Relaxed surfaces of ThHf2Fe9 (R-3m)

Miller indices refer to the conventional cell with roughly a = 5.0 Å, c = 24.4 Å. A slab's termination, or an adsorbate's site, needn't be the most stable one. Unless it was free, the lattice is the bulk crystal's, which may come from another functional.

A (0001) slab (18 Fe, 4 Hf and 2 Th atoms, net moment 39 μB), relaxed in r2SCAN with the first 11 atoms held:
24
Lattice="5.0331 0 0 -2.5165 4.3588 0 0 0 29.7066" pbc="T T F"
Fe 1.252 0.723 11.737
Fe 3.781 0.723 11.737
Fe 2.517 2.914 11.737
Fe 0 0 13.8
Fe 2.517 1.453 13.822
Th 0 2.906 13.811
Fe 1.265 0.73 15.885
Fe 3.768 0.73 15.885
Fe 2.517 2.898 15.885
Hf 0 2.906 17.29
Fe 0 0 17.848
Fe -1.241 2.189 7.851
Fe 1.241 2.189 7.851
Fe 0 4.339 7.851
Hf 0 0 9.168
Fe 2.517 1.453 9.758
Hf 0 2.906 10.336
Hf 2.517 1.453 18.403
Fe 0 1.458 19.81
Fe -1.254 3.63 19.81
Fe 1.254 3.63 19.81
Fe 0 0 21.791
Fe 0 2.906 21.773
Th 2.517 1.453 21.887

A (10-11) slab (27 Fe, 6 Hf and 3 Th atoms, net moment 59.7 μB), relaxed in r2SCAN with the first 12 atoms held:
36
Lattice="5.0331 0 0 -2.5165 8.2044 0 0 0 27.6777" pbc="T T F"
Hf 2.517 4.196 12.1
Fe 0 2.814 12.356
Th 2.517 0.772 12.716
Fe 2.517 6.934 13.076
Hf 0 5.552 13.332
Fe 0 1.04 14.144
Fe 1.252 3.198 14.49
Fe 3.781 3.198 14.49
Fe 2.517 5.26 14.861
Fe -1.252 7.322 15.232
Fe 1.252 7.322 15.232
Fe 2.517 1.276 15.578
Hf 0 3.479 7.99
Fe 2.517 2.14 8.199
Th 0 0.011 8.384
Fe 0 6.178 8.791
Hf 2.517 4.806 9.136
Fe 2.517 0.268 9.876
Fe 1.252 2.422 10.197
Fe 3.781 2.422 10.197
Fe 0 4.505 10.589
Fe -1.274 6.577 10.926
Fe 1.274 6.577 10.926
Fe 0 0.497 11.247
Hf 0 4.975 16.374
Fe 2.517 3.578 16.649
Th 0 1.543 17.014
Fe 0 7.724 17.382
Hf 2.517 6.308 17.689
Fe 2.517 1.869 18.572
Fe 1.226 3.953 18.713
Fe 3.807 3.953 18.713
Fe 0 6.027 19.094
Fe -1.265 8.169 19.459
Fe 1.265 8.169 19.459
Fe 0 2.118 19.876

A (01-12) slab (27 Fe, 6 Hf and 3 Th atoms, net moment 58.5 μB), relaxed in r2SCAN:
36
Lattice="5.0331 0 0 0 8.5817 0 0 0 26.5642" pbc="T T F"
Fe 1.29 1.233 7.91
Fe 3.743 1.233 7.91
Fe 0 7.675 7.895
Hf 2.517 3.778 8.077
Fe 0 5.156 8.537
Th 2.517 7.14 9.098
Fe 0 2.832 9.195
Fe 0 0.478 9.896
Hf 2.517 1.795 10.396
Fe 1.279 4.426 10.526
Fe 3.755 4.426 10.526
Fe 0 6.634 10.544
Fe 2.517 6.116 11.896
Fe 1.255 8.312 11.927
Fe 3.778 8.312 11.927
Hf 0 2.36 12.122
Fe 2.517 3.688 12.573
Fe 2.517 1.339 13.282
Th 0 5.63 13.282
Fe 2.517 7.572 13.991
Hf 0 0.318 14.442
Fe 1.255 2.948 14.637
Fe 3.778 2.948 14.637
Fe 2.517 5.143 14.668
Fe 0 4.626 16.021
Fe 1.279 6.834 16.038
Fe 3.755 6.834 16.038
Hf 2.517 0.883 16.168
Fe 0 2.201 16.668
Fe 0 8.428 17.369
Th 2.517 4.12 17.466
Fe 0 6.104 18.027
Hf 2.517 7.482 18.487
Fe 1.29 1.445 18.655
Fe 3.743 1.445 18.655
Fe 0 3.585 18.669

A (02-21) slab (45 Fe, 10 Hf and 5 Th atoms, net moment 99.8 μB), relaxed in r2SCAN with the first 19 atoms held:
60
Lattice="5.0331 0 0 -2.5165 16.2148 0 0 0 26.1103" pbc="T T F"
Fe -1.252 9.783 11.248
Fe 1.252 9.783 11.248
Fe 0 1.674 11.259
Hf 2.517 3.074 11.378
Fe 2.517 7.641 11.788
Fe 2.517 11.673 12.151
Fe 2.517 15.705 12.514
Hf 0 4.057 12.925
Fe 2.517 5.457 13.043
Fe -1.252 13.563 13.055
Fe 1.252 13.563 13.055
Th 0 7.522 13.237
Fe 1.252 1.48 13.419
Fe 3.781 1.48 13.419
Fe 2.517 9.586 13.43
Hf 0 10.987 13.548
Fe 0 15.553 13.959
Fe 2.517 3.37 14.322
Fe 2.517 7.402 14.685
Fe 0 12.02 7.99
Fe 0 16.088 8.138
Hf 2.517 4.397 8.65
Fe 0 5.88 8.79
Fe -1.224 13.968 8.785
Fe 1.224 13.968 8.785
Th 2.517 7.886 8.869
Fe 1.298 1.857 9.104
Fe 3.735 1.857 9.104
Fe 0 9.961 9.159
Hf 2.517 11.43 9.233
Fe 2.517 15.976 9.477
Fe 0 3.761 9.991
Fe 0 7.792 10.41
Hf 0 12.368 10.79
Fe 1.282 5.659 10.864
Fe 3.751 5.659 10.864
Fe 2.517 13.777 10.866
Th 0 15.833 11.053
Hf 2.517 11.974 15.072
Fe 1.268 5.261 15.241
Fe 3.765 5.261 15.241
Fe 0 13.385 15.226
Th 2.517 15.436 15.429
Fe 2.517 1.27 15.623
Fe -1.282 9.384 15.605
Fe 1.282 9.384 15.605
Hf 0 2.681 15.669
Fe 0 7.248 16.068
Fe 0 11.285 16.468
Fe 0 15.277 17.038
Hf 2.517 3.626 17.186
Fe 0 5.032 17.24
Fe -1.299 13.177 17.356
Fe 1.299 13.177 17.356
Th 2.517 7.137 17.591
Fe 1.251 1.086 17.691
Fe 3.782 1.086 17.691
Fe 0 9.17 17.655
Hf 2.517 10.642 17.805
Fe 2.517 15.167 18.315
